Relaxed structures from a DFT study of an N dangling bond (backed by two Si) near the interface of Si2N2O on Si(001)

They can include metastable forms and reference structures, such as a clean host or a free molecule. Learned potentials proposed many of the starting structures, and made any amorphous part.

A reaction's end (H9N50O25Si161, charge +1), relaxed in r2SCAN:
245
Lattice="11.5491 0 0 0 11.5491 0 -0.0578 0.2343 28.0609" pbc="T T T"
O 7.37 7.449 0.093
N 11.324 0.253 0.162
N 3.504 3.343 0.353
Si 9.495 3.924 0.703
Si 6.542 11.492 0.664
Si 1.381 0.344 0.886
Si 5.106 3.708 0.909
Si 5.913 7.623 0.869
Si 1.371 7.771 0.907
Si 9.699 0.109 0.977
Si 10.48 7.811 0.983
Si 2.077 4.03 1.136
Si 1.894 9.815 2.03
Si 5.812 1.815 2.094
Si 9.616 5.874 2.071
Si 5.968 9.647 2.086
Si 9.518 2.073 2.238
Si 5.585 5.707 2.186
Si 9.752 9.68 2.237
Si 1.667 2.093 2.406
Si 1.916 5.983 2.365
Si 7.638 5.808 3.445
Si 3.895 9.757 3.363
Si 3.802 1.918 3.474
Si 7.617 1.992 3.583
Si 11.462 5.773 3.59
Si 7.782 9.62 3.562
Si 0.084 9.751 3.604
Si 11.349 2.046 3.73
Si 3.821 5.925 3.685
Si 3.815 0.044 4.872
Si 3.818 3.877 4.864
Si 7.651 3.932 4.899
Si 7.668 7.702 4.901
Si 11.514 7.765 4.901
Si 3.852 7.897 4.901
Si 7.682 11.583 4.903
Si 11.492 0.077 4.999
Si 11.456 3.946 5.042
Si 5.737 0.057 6.249
Si 1.903 7.781 6.25
Si 1.906 0.069 6.279
Si 1.908 3.891 6.261
Si 5.719 3.926 6.254
Si 9.522 3.929 6.334
Si 9.586 7.745 6.285
Si 5.751 7.797 6.286
Si 9.56 11.593 6.326
Si 1.892 1.991 7.641
Si 5.723 1.995 7.618
Si 1.911 5.827 7.595
Si 5.706 5.84 7.629
Si 1.867 9.69 7.632
Si 9.553 1.988 7.664
Si 9.561 5.838 7.68
Si 5.737 9.715 7.651
Si 9.55 9.669 7.672
Si 3.798 2.002 9.005
Si 7.626 1.995 9.012
Si 11.503 1.992 8.99
Si -0.016 5.798 8.969
Si 3.788 5.818 9.001
Si 7.621 5.831 9.016
Si 3.793 9.695 8.993
Si 7.63 9.711 9.042
Si 11.502 9.678 9.004
Si 11.521 7.714 10.315
Si 3.779 7.752 10.325
Si 11.498 11.626 10.348
Si 7.623 0.101 10.402
Si 3.77 3.908 10.401
Si 7.624 3.9 10.4
Si 11.512 3.897 10.384
Si 7.61 7.758 10.352
Si 3.769 11.628 10.36
Si 9.58 7.716 11.63
Si 5.668 0.104 11.741
Si 9.578 3.891 11.744
Si 1.873 7.744 11.701
Si 5.677 7.728 11.692
Si 1.85 11.643 11.745
Si 9.587 11.634 11.712
Si 1.853 3.898 11.81
Si 5.687 3.889 11.766
Si 9.589 9.638 12.947
Si 1.794 9.678 13.032
Si 5.633 9.671 12.981
Si 9.63 1.971 13.14
Si 5.685 5.824 13.095
Si 1.866 5.87 13.131
Si 9.536 5.85 13.054
Si 1.881 1.969 13.213
Si 5.646 1.997 13.191
Si 7.626 9.575 14.178
Si 3.714 9.698 14.344
Si 7.658 1.913 14.414
Si 7.618 5.789 14.435
Si 11.432 5.967 14.422
Si 11.42 9.699 14.412
Si 3.804 5.804 14.514
Si -0.024 1.987 14.614
Si 3.755 1.997 14.695
Si 7.625 11.405 15.561
Si 3.67 7.807 15.721
Si 7.472 7.782 15.687
Si 7.699 3.831 15.766
Si 0.06 4.093 15.775
Si 11.318 7.863 15.892
Si 3.767 11.461 15.896
Si 11.443 11.504 15.925
Si 3.777 4.013 16.101
Si 5.819 10.737 16.878
Si 9.671 4.22 17.011
Si 5.549 8.229 17.026
Si 1.773 7.87 17.115
Si 9.249 8.254 17.13
Si 9.377 11.287 17.102
Si 5.879 3.68 17.224
Si 1.82 11.126 17.266
Si 1.774 4.653 17.354
H 9.623 5.669 17.433
O 9.288 1.154 17.96
N 1.89 9.463 17.986
N 9.106 9.797 18.048
N 1.673 6.313 18.072
N 6.104 2.227 18.273
H 9.889 3.533 18.292
H 7.735 6.948 18.433
O 5.426 7.293 18.416
O 1.459 3.515 18.508
N 1.946 0.674 18.615
N 6.361 4.738 18.598
Si 6.181 0.524 18.717
N 8.587 7.455 18.667
Si 1.737 2.22 19.432
Si 5.535 6.001 19.428
Si 8.876 1.495 19.481
Si 6.678 3.305 19.501
Si 8.358 9.07 19.472
N 4.891 11.243 19.601
Si 3.35 0.377 19.709
Si 9.612 6.239 19.705
Si 1.143 6.608 19.728
N 11.075 7.193 19.73
Si 1.692 9.513 19.694
N 7.55 0.465 19.848
N 3.397 2.087 19.944
O 6.837 9.398 19.918
N 8.258 3.024 19.985
N 4.139 5.179 20.004
O 0.119 9.803 20.055
O 10.161 1.185 20.417
N 2.121 7.968 20.361
N 2.581 10.657 20.615
Si 4.142 3.439 20.661
Si 5.525 10.035 20.749
O 5.736 3.167 20.833
N 1.348 5.338 20.796
O 6.381 6.531 20.766
Si 10.923 8.562 20.769
N 9.243 8.774 20.927
N 0.835 2.499 20.951
Si 3.017 5.497 21.25
N 4.763 8.591 21.405
Si 7.532 0.344 21.577
Si 10.87 2.068 21.591
Si 8.457 3.28 21.698
O 10.071 3.494 21.795
Si 1.36 3.915 21.797
Si 3.114 8.16 21.823
N 3.079 3.901 21.869
N 6.061 11.152 21.981
Si 5.955 7.452 22.072
H 7.707 4.436 22.159
O 0.011 8.361 22.239
Si 2.469 10.809 22.291
N 8.76 10.976 22.311
N 8.069 1.768 22.478
N 3.066 6.609 22.519
Si 8.695 9.3 22.504
O 3.651 0.238 22.693
N 7.187 8.488 22.736
O 1.109 11.434 22.843
N 2.665 9.295 23.008
Si 5.168 0.359 23.212
N 10.775 1.416 23.207
Si 9.162 0.717 23.408
N 5.198 2.071 23.377
N 0.825 4.28 23.434
N 5.408 6.385 23.422
H 6.075 2.568 23.464
H 6.806 8.796 23.631
O 7.971 6.08 23.833
Si 11.121 8.127 23.787
Si 0.836 1.095 23.893
N 10.567 6.536 23.908
N 9.721 9.134 23.943
N 2.216 2.144 23.952
Si 3.799 5.993 23.988
Si 3.892 2.625 24.299
N 3.511 4.334 24.436
Si 11.342 5.134 24.416
Si 6.55 5.976 24.583
Si 1.905 3.695 24.671
Si 2.24 9.396 24.663
Si 9.233 5.977 24.794
N 5.418 11.375 24.803
N 0.909 8.265 24.866
N 8.517 11.581 24.892
N 9.893 4.388 24.994
H 1.847 10.743 24.951
H 5.246 10.424 25.101
O 6.565 4.479 25.202
Si 9.191 10.055 25.301
N 3.235 6.816 25.397
O 0.575 0.724 25.451
O 6.449 7.125 25.742
O 3.486 9.323 25.766
N 0.69 5.561 25.865
Si 1.539 7.008 25.877
N 4.13 2.086 25.964
Si 5.419 0.984 26.068
N 6.86 1.971 26.132
O 8.058 9.217 26.125
O 8.936 6.721 26.207
N 9.795 1.764 26.297
N 1.636 3.258 26.33
O 10.408 10.514 26.284
Si 8.258 1.005 26.359
Si 9.766 3.462 26.423
Si 10.978 0.503 26.539
Si 6.877 3.639 26.584
Si 7.703 7.714 26.595
Si 3.577 7.957 26.659
Si 2.943 2.444 27.142
N 8.373 3.908 27.341
Si 0.802 4.441 27.253
N 2.017 7.675 27.398
O 5.449 11.66 27.449
O 5.779 4.25 27.561
H 10.025 8.186 27.63
N 10.789 4.006 27.678
O 4.747 8.02 27.729
O 2.405 1.024 27.78
N 8.143 0.305 27.989

A reaction's end (H9N50O25Si161, charge +1), relaxed in r2SCAN:
245
Lattice="11.5491 0 0 0 11.5491 0 -0.0578 0.2343 28.0609" pbc="T T T"
O 7.372 7.467 0.1
N 11.33 0.226 0.165
N 3.509 3.328 0.36
Si 9.495 3.903 0.711
Si 6.547 11.474 0.664
Si 1.384 0.327 0.895
Si 5.112 3.695 0.911
Si 5.913 7.627 0.871
Si 1.367 7.764 0.909
Si 9.703 0.092 0.978
Si 10.477 7.804 0.987
Si 2.083 4.017 1.143
Si 1.895 9.804 2.039
Si 5.816 1.805 2.095
Si 9.616 5.866 2.07
Si 5.968 9.643 2.097
Si 9.519 2.058 2.243
Si 5.588 5.705 2.181
Si 9.753 9.671 2.247
Si 1.668 2.083 2.41
Si 1.918 5.977 2.365
Si 7.639 5.811 3.446
Si 3.897 9.758 3.37
Si 3.806 1.917 3.476
Si 7.618 1.989 3.587
Si 11.463 5.776 3.59
Si 7.784 9.622 3.571
Si 0.085 9.75 3.611
Si 11.351 2.045 3.734
Si 3.825 5.929 3.682
Si 3.818 0.047 4.875
Si 3.821 3.882 4.861
Si 7.652 3.935 4.899
Si 7.669 7.705 4.908
Si 11.517 7.768 4.907
Si 3.856 7.899 4.905
Si 7.684 11.585 4.911
Si 11.495 0.079 5.003
Si 11.457 3.951 5.041
Si 1.91 0.08 6.28
Si 5.738 0.067 6.255
Si 9.563 0.053 6.33
Si 1.91 3.905 6.256
Si 5.719 3.937 6.255
Si 9.524 3.94 6.333
Si 1.908 7.794 6.256
Si 5.752 7.809 6.294
Si 9.588 7.755 6.29
Si 1.894 2.007 7.632
Si 5.723 2.008 7.621
Si 1.914 5.839 7.595
Si 5.708 5.851 7.633
Si 1.875 9.708 7.639
Si 9.557 2.001 7.663
Si 9.564 5.848 7.682
Si 5.737 9.73 7.661
Si 9.555 9.682 7.677
Si 3.792 2.027 9.001
Si 7.63 2.013 9.011
Si 11.51 2.011 8.984
Si -0.012 5.815 8.969
Si 3.787 5.838 9.004
Si 7.625 5.846 9.018
Si 3.796 9.725 9.011
Si 7.634 9.732 9.046
Si 11.509 9.701 9.007
Si -0.018 7.736 10.311
Si 3.78 7.773 10.33
Si 7.615 7.778 10.349
Si 3.761 0.123 10.374
Si 7.627 0.126 10.406
Si 11.503 0.104 10.35
Si 3.769 3.928 10.403
Si 7.63 3.916 10.4
Si 11.521 3.913 10.379
Si 9.589 7.751 11.619
Si 9.595 0.124 11.715
Si 5.67 0.165 11.74
Si 9.59 3.908 11.736
Si 1.876 7.767 11.709
Si 5.683 7.755 11.69
Si 1.839 0.127 11.768
Si 1.854 3.919 11.815
Si 5.689 3.912 11.762
Si 5.608 9.722 12.943
Si 9.592 9.675 12.937
Si 9.559 5.877 13.024
Si 1.786 9.698 13.045
Si 5.701 5.844 13.088
Si 1.878 5.89 13.137
Si 1.869 2.007 13.241
Si 9.635 2.006 13.155
Si 5.671 2.051 13.221
Si 7.6 9.682 14.113
Si 3.716 9.713 14.341
Si 7.657 5.836 14.4
Si 11.435 6.004 14.417
Si 11.406 9.735 14.427
Si 7.691 2.012 14.47
Si 3.825 5.811 14.514
Si 3.761 2.002 14.697
Si 11.506 2.038 14.657
Si 7.604 11.472 15.547
Si 7.416 7.883 15.57
Si 3.68 7.815 15.713
Si 0.056 4.17 15.82
Si 7.784 3.943 15.861
Si 11.286 7.879 15.905
Si 3.766 11.464 15.903
Si 11.429 11.536 15.946
Si 3.818 4.003 16.089
H 7.349 6.141 16.833
Si 5.819 10.736 16.88
Si 5.548 8.228 17.043
Si 1.778 7.861 17.099
Si 9.123 8.382 17.051
Si 9.342 11.343 17.095
Si 9.777 4.395 17.245
Si 5.899 3.659 17.252
Si 1.83 4.634 17.336
Si 1.817 11.116 17.268
H 7.363 5.896 17.538
O 9.256 1.21 17.952
N 1.899 9.445 17.979
N 9.037 9.871 18.024
N 1.721 6.288 18.054
N 6.107 2.193 18.279
H 10.102 3.479 18.354
O 5.402 7.264 18.411
O 1.493 3.504 18.496
N 1.947 0.663 18.612
Si 9.927 6.429 18.608
N 8.644 7.506 18.551
Si 6.174 0.496 18.73
N 6.305 4.673 18.662
Si 1.75 2.207 19.427
Si 8.381 8.993 19.448
Si 8.865 1.51 19.486
Si 6.658 3.254 19.536
Si 5.555 5.998 19.453
N 4.884 11.207 19.616
Si 3.339 0.342 19.716
Si 1.22 6.525 19.719
N 11.093 6.985 19.698
Si 1.677 9.447 19.686
N 7.541 0.483 19.859
O 6.86 9.379 19.907
N 3.4 2.058 19.954
N 8.261 3.048 19.996
O 0.08 9.609 19.998
N 4.168 5.158 20.057
O 10.16 1.189 20.406
N 2.144 7.91 20.352
N 2.527 10.624 20.599
Si 4.153 3.4 20.685
Si 10.877 8.382 20.746
Si 5.551 9.998 20.748
N 1.397 5.291 20.817
O 6.403 6.519 20.786
N 0.842 2.481 20.947
O 5.737 3.088 20.873
N 9.237 8.717 20.919
Si 3.052 5.456 21.302
N 4.773 8.566 21.419
Si 7.539 0.322 21.58
Si 10.873 2.062 21.586
Si 8.457 3.263 21.718
O 10.073 3.491 21.791
Si 1.385 3.875 21.817
Si 3.124 8.125 21.826
N 3.103 3.854 21.907
N 6.075 11.121 21.985
Si 5.974 7.433 22.091
H 7.713 4.419 22.192
O 0.007 8.191 22.197
Si 2.456 10.779 22.277
N 8.775 10.955 22.297
N 8.078 1.746 22.483
Si 8.715 9.274 22.48
N 3.072 6.585 22.552
O 3.654 0.199 22.656
N 7.199 8.48 22.746
O 1.109 11.413 22.847
N 2.646 9.266 22.994
Si 5.163 0.323 23.206
N 10.782 1.405 23.202
Si 9.176 0.69 23.4
N 5.201 2.032 23.394
N 0.834 4.246 23.447
N 5.418 6.363 23.441
H 6.081 2.525 23.465
H 6.804 8.835 23.618
Si 11.129 8.065 23.766
Si 0.841 1.076 23.894
O 7.978 6.061 23.859
N 10.561 6.49 23.938
N 9.762 9.114 23.91
N 2.226 2.116 23.963
Si 3.811 5.97 24.015
Si 3.9 2.6 24.311
Si 11.343 5.091 24.43
N 3.52 4.309 24.458
Si 6.556 5.949 24.602
Si 1.914 3.668 24.689
Si 2.228 9.362 24.652
Si 9.235 5.934 24.824
N 0.916 8.212 24.846
N 5.401 11.338 24.801
N 8.533 11.545 24.883
N 9.895 4.343 25.01
H 1.812 10.698 24.951
H 5.217 10.39 25.103
O 6.574 4.445 25.205
Si 9.22 10.019 25.279
N 3.245 6.783 25.426
O 0.58 0.704 25.451
O 3.482 9.298 25.748
O 6.451 7.086 25.771
N 0.698 5.525 25.876
Si 1.543 6.975 25.884
N 4.138 2.061 25.976
Si 5.421 0.951 26.066
N 6.867 1.933 26.127
O 8.087 9.172 26.093
O 8.936 6.673 26.241
N 9.799 1.725 26.302
N 1.639 3.224 26.344
O 10.426 10.479 26.277
Si 8.264 0.964 26.353
Si 9.771 3.419 26.439
Si 10.987 0.469 26.541
Si 6.882 3.602 26.587
Si 7.713 7.687 26.602
Si 3.573 7.948 26.666
Si 2.952 2.42 27.154
Si 0.804 4.409 27.265
N 8.375 3.867 27.352
N 2.008 7.671 27.398
O 5.455 11.629 27.449
O 5.785 4.22 27.56
H 10.021 8.19 27.636
N 10.792 3.972 27.691
O 4.741 8.032 27.738
O 2.417 1.001 27.795
N 8.148 0.275 27.99

A reaction's end (H9N50O25Si161, charge +1), relaxed in HSE06:
245
Lattice="11.5491 0 0 0 11.5491 0 -0.0578 0.2343 28.0609" pbc="T T T"
O 7.361 7.494 0.11
N 11.33 0.252 0.174
N 3.509 3.333 0.379
Si 9.506 3.93 0.73
Si 6.549 11.511 0.679
Si 1.383 0.341 0.898
Si 5.103 3.704 0.946
Si 5.899 7.639 0.874
Si 1.367 7.766 0.925
Si 9.707 0.116 0.985
Si 10.481 7.812 1.014
Si 2.085 4.025 1.154
Si 1.892 9.812 2.045
Si 5.819 1.816 2.124
Si 9.623 5.876 2.098
Si 5.965 9.659 2.096
Si 5.587 5.718 2.199
Si 9.531 2.074 2.254
Si 9.757 9.688 2.253
Si 1.674 2.088 2.42
Si 1.922 5.981 2.38
Si 3.896 9.76 3.374
Si 3.808 1.913 3.489
Si 7.643 5.811 3.456
Si 7.632 1.992 3.599
Si 11.471 5.77 3.605
Si 7.785 9.619 3.569
Si 0.088 9.747 3.618
Si 11.359 2.042 3.746
Si 3.826 5.929 3.7
Si 3.823 0.04 4.885
Si 3.83 3.876 4.869
Si 7.669 3.935 4.904
Si 7.678 7.703 4.91
Si 11.524 7.761 4.912
Si 3.86 7.899 4.913
Si 7.696 11.578 4.909
Si 11.503 0.073 5.011
Si 11.471 3.942 5.055
Si 5.737 3.926 6.25
Si 1.915 0.063 6.288
Si 1.924 3.885 6.269
Si 9.536 3.927 6.342
Si 9.596 7.74 6.294
Si 1.913 7.776 6.261
Si 5.763 7.794 6.293
Si 5.753 11.599 6.25
Si 9.571 11.586 6.334
Si 1.91 1.984 7.645
Si 5.751 1.994 7.603
Si 1.928 5.819 7.603
Si 5.725 5.832 7.63
Si 1.878 9.686 7.638
Si 9.569 1.982 7.665
Si 9.576 5.832 7.688
Si 5.755 9.71 7.655
Si 9.564 9.663 7.679
Si 3.835 1.997 8.981
Si 7.643 1.987 9.01
Si 11.518 1.983 8.991
Si 0 5.786 8.975
Si 3.81 5.803 9.002
Si 7.636 5.82 9.022
Si 3.809 9.692 8.989
Si 7.647 9.701 9.048
Si 11.516 9.671 9.011
Si 3.814 0.087 10.337
Si -0.011 7.704 10.316
Si 3.802 7.744 10.311
Si 7.641 0.096 10.4
Si -0.021 3.882 10.389
Si 3.797 3.882 10.391
Si 7.643 3.885 10.402
Si 7.631 7.746 10.357
Si 11.517 11.62 10.351
Si 9.601 7.7 11.635
Si 1.901 0.123 11.702
Si 1.902 7.738 11.683
Si 5.692 7.723 11.686
Si 5.694 11.63 11.746
Si 9.6 11.622 11.712
Si 1.882 3.871 11.796
Si 5.706 3.858 11.766
Si 9.593 3.87 11.752
Si 9.617 9.627 12.943
Si 5.683 9.649 13
Si 1.895 9.712 12.952
Si 1.909 5.843 13.094
Si 5.685 5.808 13.065
Si 9.553 5.827 13.06
Si 9.636 1.95 13.153
Si 1.885 1.958 13.225
Si 5.656 1.967 13.198
Si 7.67 9.516 14.212
Si 3.755 9.683 14.347
Si -0.011 9.777 14.278
Si 7.666 1.832 14.429
Si 7.601 5.78 14.412
Si 11.49 5.938 14.382
Si 3.823 5.794 14.504
Si -0.031 1.946 14.643
Si 3.76 1.967 14.702
Si 7.649 11.334 15.606
Si 7.572 3.781 15.718
Si 7.564 7.724 15.743
Si 3.74 7.789 15.729
Si 11.51 7.946 15.667
Si 0.088 4.064 15.797
Si 3.781 11.431 15.911
Si 11.446 11.447 15.939
Si 3.752 4.002 16.084
H 9.43 5.975 16.287
Si 9.562 4.548 16.693
Si 9.544 8.218 16.936
Si 5.828 10.699 16.908
Si 1.824 7.867 17.102
Si 5.612 8.195 17.058
Si 5.813 3.664 17.246
Si 9.381 11.145 17.167
Si 1.83 11.104 17.28
Si 1.775 4.645 17.375
O 9.333 1.048 17.989
N 1.901 9.443 17.995
N 1.627 6.308 18.06
N 9.118 9.607 18.061
N 6.082 2.212 18.261
H 9.745 5.096 18.308
O 5.389 7.269 18.437
O 1.456 3.495 18.509
H 7.607 6.892 18.524
N 1.944 0.66 18.624
N 6.324 4.717 18.591
Si 6.164 0.514 18.733
Si 9.831 6.746 18.659
N 8.279 7.205 19.216
Si 1.738 2.207 19.448
Si 5.503 5.974 19.449
Si 8.882 1.477 19.478
Si 6.685 3.288 19.48
Si 8.305 8.915 19.534
N 4.874 11.235 19.61
Si 3.333 0.356 19.725
Si 1.143 6.582 19.743
Si 1.689 9.476 19.705
N 11.049 7.111 19.781
N 7.52 0.514 19.865
N 8.304 3.058 19.904
O 6.823 9.444 19.938
N 3.39 2.066 19.961
N 4.101 5.126 19.972
O 0.116 9.709 20.051
O 10.152 1.188 20.437
N 2.128 7.931 20.362
N 2.56 10.637 20.63
Si 4.146 3.42 20.661
O 5.749 3.149 20.815
N 1.362 5.318 20.806
O 6.224 6.47 20.848
Si 10.885 8.508 20.808
Si 5.52 10.05 20.776
N 0.838 2.492 20.961
N 9.26 8.868 20.963
Si 3.026 5.478 21.253
N 4.748 8.624 21.446
Si 7.51 0.378 21.59
Si 10.865 2.081 21.597
Si 8.471 3.305 21.643
O 10.08 3.519 21.757
Si 1.373 3.901 21.819
Si 3.106 8.156 21.831
N 3.093 3.887 21.884
N 6.039 11.189 21.991
H 7.73 4.485 22.062
Si 5.918 7.462 22.112
O 0.006 8.299 22.257
Si 2.442 10.796 22.309
N 8.711 11.015 22.355
N 8.069 1.815 22.456
N 3.094 6.598 22.512
Si 8.681 9.332 22.513
O 3.629 0.206 22.737
N 7.174 8.502 22.743
O 1.095 11.455 22.848
N 2.614 9.275 23.016
Si 5.146 0.365 23.235
N 10.763 1.446 23.214
Si 9.145 0.758 23.414
N 5.172 2.076 23.392
H 6.047 2.577 23.444
N 0.815 4.285 23.444
N 5.396 6.418 23.485
H 6.785 8.826 23.628
Si 11.098 8.124 23.805
Si 0.824 1.114 23.899
O 7.958 6.078 23.872
N 9.72 9.162 23.944
N 2.198 2.167 23.968
Si 3.792 6.001 24.006
N 10.547 6.54 23.955
Si 3.87 2.637 24.314
Si 11.328 5.133 24.427
N 3.496 4.348 24.456
Si 6.543 6.004 24.631
Si 1.89 3.721 24.701
Si 2.206 9.383 24.674
Si 9.218 5.978 24.833
N 5.422 11.391 24.825
N 0.881 8.255 24.89
H 1.795 10.729 24.944
N 8.525 11.62 24.911
N 9.886 4.393 25.025
H 5.221 10.45 25.132
O 6.556 4.514 25.261
Si 9.194 10.085 25.302
N 3.215 6.834 25.403
O 0.564 0.733 25.453
O 6.452 7.161 25.775
O 3.45 9.334 25.782
N 0.717 5.53 25.86
Si 1.526 7.002 25.888
N 4.127 2.098 25.976
Si 5.427 1.009 26.081
O 8.076 9.238 26.133
N 6.868 1.992 26.155
O 8.925 6.731 26.241
N 9.801 1.779 26.332
O 10.403 10.533 26.295
Si 8.264 1.025 26.384
N 1.638 3.248 26.356
Si 9.77 3.473 26.454
Si 10.978 0.513 26.551
Si 6.884 3.655 26.621
Si 7.709 7.746 26.616
Si 3.554 7.968 26.671
Si 2.945 2.441 27.162
Si 0.811 4.434 27.27
N 8.382 3.915 27.376
N 1.998 7.667 27.412
O 5.457 11.693 27.467
O 5.794 4.244 27.614
N 10.795 4.025 27.702
O 4.721 8.023 27.745
H 10.023 8.179 27.663
O 2.41 1.021 27.8
N 8.147 0.32 28.01

A reaction's end (H9N50O25Si161, charge +1), relaxed in HSE06:
245
Lattice="11.5491 0 0 0 11.5491 0 -0.0578 0.2343 28.0609" pbc="T T T"
O 7.359 7.48 0.098
N 11.333 0.222 0.167
N 3.516 3.318 0.376
Si 9.509 3.902 0.727
Si 6.555 11.487 0.673
Si 1.384 0.322 0.9
Si 5.113 3.688 0.937
Si 5.903 7.631 0.872
Si 1.363 7.755 0.915
Si 9.709 0.095 0.979
Si 10.475 7.801 1.014
Si 2.091 4.009 1.153
Si 1.89 9.799 2.046
Si 5.822 1.803 2.121
Si 9.619 5.862 2.091
Si 5.967 9.649 2.1
Si 5.587 5.709 2.191
Si 9.528 2.055 2.254
Si 9.754 9.678 2.258
Si 1.672 2.076 2.419
Si 1.919 5.972 2.373
Si 3.895 9.759 3.375
Si 3.807 1.913 3.488
Si 7.637 5.811 3.458
Si 7.627 1.99 3.603
Si 11.467 5.774 3.602
Si 7.782 9.623 3.578
Si 0.086 9.749 3.621
Si 11.356 2.043 3.746
Si 3.825 5.93 3.693
Si 3.818 0.044 4.887
Si 3.823 3.881 4.868
Si 7.654 3.937 4.911
Si 7.669 7.707 4.916
Si 11.517 7.767 4.915
Si 3.855 7.902 4.912
Si 7.686 11.584 4.921
Si 11.498 0.078 5.014
Si 11.46 3.949 5.052
Si 1.911 0.078 6.291
Si 5.739 0.066 6.263
Si 1.913 3.904 6.265
Si 5.72 3.935 6.264
Si 9.526 3.941 6.344
Si 1.908 7.795 6.264
Si 5.752 7.809 6.301
Si 9.588 7.755 6.297
Si 9.565 11.601 6.339
Si 1.895 2.007 7.641
Si 5.723 2.007 7.629
Si 1.915 5.839 7.602
Si 5.707 5.851 7.64
Si 1.875 9.707 7.648
Si 9.557 2 7.671
Si 9.564 5.849 7.69
Si 5.737 9.73 7.668
Si 9.556 9.681 7.685
Si 3.792 2.027 9.009
Si 7.63 2.012 9.018
Si 11.51 2.011 8.992
Si -0.011 5.815 8.976
Si 3.788 5.838 9.011
Si 7.624 5.846 9.025
Si 3.796 9.725 9.018
Si 11.509 9.701 9.016
Si 7.635 9.732 9.053
Si -0.018 7.736 10.318
Si 3.78 7.774 10.335
Si 3.761 0.122 10.38
Si 7.627 0.125 10.413
Si 11.503 0.104 10.357
Si 3.768 3.928 10.409
Si 7.629 3.915 10.407
Si 11.521 3.913 10.386
Si 7.615 7.777 10.356
Si 9.59 7.749 11.625
Si 9.595 0.123 11.722
Si 5.669 0.165 11.746
Si 9.589 3.907 11.743
Si 1.876 7.766 11.714
Si 5.682 7.757 11.694
Si 1.84 0.125 11.773
Si 1.853 3.919 11.822
Si 5.687 3.912 11.767
Si 5.606 9.723 12.949
Si 9.593 9.673 12.943
Si 9.558 5.876 13.03
Si 1.785 9.697 13.05
Si 5.697 5.846 13.089
Si 1.877 5.89 13.142
Si 1.868 2.005 13.245
Si 5.669 2.049 13.225
Si 9.634 2.005 13.161
Si 7.599 9.683 14.116
Si 3.715 9.71 14.347
Si 7.651 5.838 14.4
Si 11.434 6.004 14.422
Si 11.407 9.733 14.432
Si 7.688 2.015 14.474
Si 3.823 5.811 14.518
Si 3.76 1.997 14.701
Si 11.506 2.034 14.66
Si 7.412 7.884 15.571
Si 7.602 11.472 15.55
Si 3.676 7.814 15.72
Si 0.058 4.167 15.822
Si 7.776 3.951 15.86
Si 11.285 7.879 15.91
Si 3.765 11.457 15.909
Si 11.43 11.532 15.953
Si 3.815 4 16.087
H 7.414 6.119 16.842
Si 5.819 10.728 16.885
Si 5.549 8.219 17.045
Si 1.775 7.856 17.109
Si 9.119 8.389 17.05
Si 9.339 11.344 17.097
Si 9.771 4.404 17.229
Si 5.896 3.654 17.256
Si 1.83 4.629 17.341
Si 1.819 11.108 17.28
H 7.365 5.867 17.546
O 9.257 1.204 17.961
N 1.896 9.439 17.988
N 9.033 9.873 18.023
N 1.717 6.283 18.058
N 6.107 2.19 18.281
H 10.058 3.497 18.354
O 5.406 7.252 18.407
O 1.502 3.49 18.491
N 1.956 0.654 18.625
Si 9.934 6.437 18.603
N 8.656 7.515 18.55
Si 6.175 0.494 18.736
N 6.301 4.667 18.662
Si 1.755 2.202 19.436
Si 8.386 9 19.448
Si 8.862 1.507 19.492
Si 6.656 3.248 19.538
Si 5.549 5.99 19.454
N 4.888 11.206 19.621
Si 3.343 0.336 19.725
Si 1.222 6.521 19.724
N 11.096 6.984 19.696
Si 1.683 9.441 19.696
N 7.537 0.484 19.864
O 6.867 9.385 19.913
N 3.4 2.052 19.966
N 8.26 3.046 19.996
O 0.091 9.604 20.015
N 4.164 5.147 20.055
O 10.156 1.19 20.411
N 2.148 7.903 20.356
N 2.541 10.614 20.611
Si 4.153 3.4 20.686
Si 10.88 8.376 20.748
N 1.401 5.287 20.821
O 6.384 6.514 20.79
Si 5.559 10.003 20.757
N 0.842 2.482 20.949
O 5.735 3.088 20.873
N 9.243 8.725 20.915
Si 3.053 5.455 21.302
N 4.777 8.573 21.426
Si 7.54 0.323 21.584
Si 10.872 2.061 21.588
Si 8.459 3.257 21.716
O 10.072 3.487 21.789
Si 1.389 3.87 21.824
Si 3.129 8.127 21.826
N 3.106 3.855 21.911
N 6.075 11.127 21.993
Si 5.97 7.432 22.094
H 7.717 4.413 22.192
O -0.006 8.167 22.201
Si 2.461 10.773 22.289
N 8.772 10.954 22.304
N 8.084 1.742 22.483
N 3.091 6.585 22.546
Si 8.716 9.274 22.478
N 7.204 8.473 22.742
O 3.66 11.732 22.685
O 1.121 11.425 22.849
N 2.636 9.257 22.998
Si 5.168 0.324 23.222
N 10.785 1.402 23.2
Si 9.181 0.689 23.4
N 5.197 2.032 23.406
H 6.073 2.531 23.465
N 0.83 4.245 23.45
N 5.421 6.369 23.452
H 6.816 8.819 23.618
Si 11.121 8.056 23.77
Si 0.844 1.083 23.895
O 7.979 6.05 23.873
N 9.762 9.116 23.908
N 2.221 2.131 23.969
Si 3.815 5.973 24.016
N 10.555 6.486 23.963
Si 3.892 2.603 24.317
Si 11.34 5.085 24.436
N 3.518 4.316 24.462
Si 6.558 5.962 24.616
Si 1.912 3.685 24.703
Si 2.214 9.347 24.655
Si 9.23 5.928 24.845
N 0.909 8.195 24.848
N 5.416 11.346 24.817
H 1.772 10.678 24.944
N 8.546 11.555 24.889
N 9.898 4.343 25.03
H 5.208 10.406 25.125
O 6.574 4.471 25.246
Si 9.228 10.026 25.278
O 0.58 0.704 25.449
N 3.243 6.793 25.422
O 6.456 7.115 25.765
O 3.461 9.302 25.757
N 0.725 5.498 25.867
Si 1.545 6.965 25.882
N 4.14 2.067 25.981
Si 5.433 0.968 26.07
N 6.88 1.945 26.132
O 8.105 9.177 26.098
N 9.808 1.728 26.314
O 8.926 6.672 26.254
O 10.432 10.483 26.275
Si 8.273 0.971 26.362
N 1.649 3.216 26.355
Si 10.991 0.469 26.542
Si 9.779 3.42 26.457
Si 6.894 3.608 26.609
Si 7.714 7.7 26.606
Si 3.56 7.951 26.67
Si 2.958 2.416 27.166
Si 0.816 4.399 27.271
N 8.389 3.865 27.372
N 1.998 7.66 27.4
O 5.466 11.658 27.459
O 5.804 4.203 27.598
N 10.802 3.977 27.704
O 4.724 8.026 27.745
H 10.013 8.177 27.664
O 2.419 0.999 27.808
N 8.154 0.285 27.997
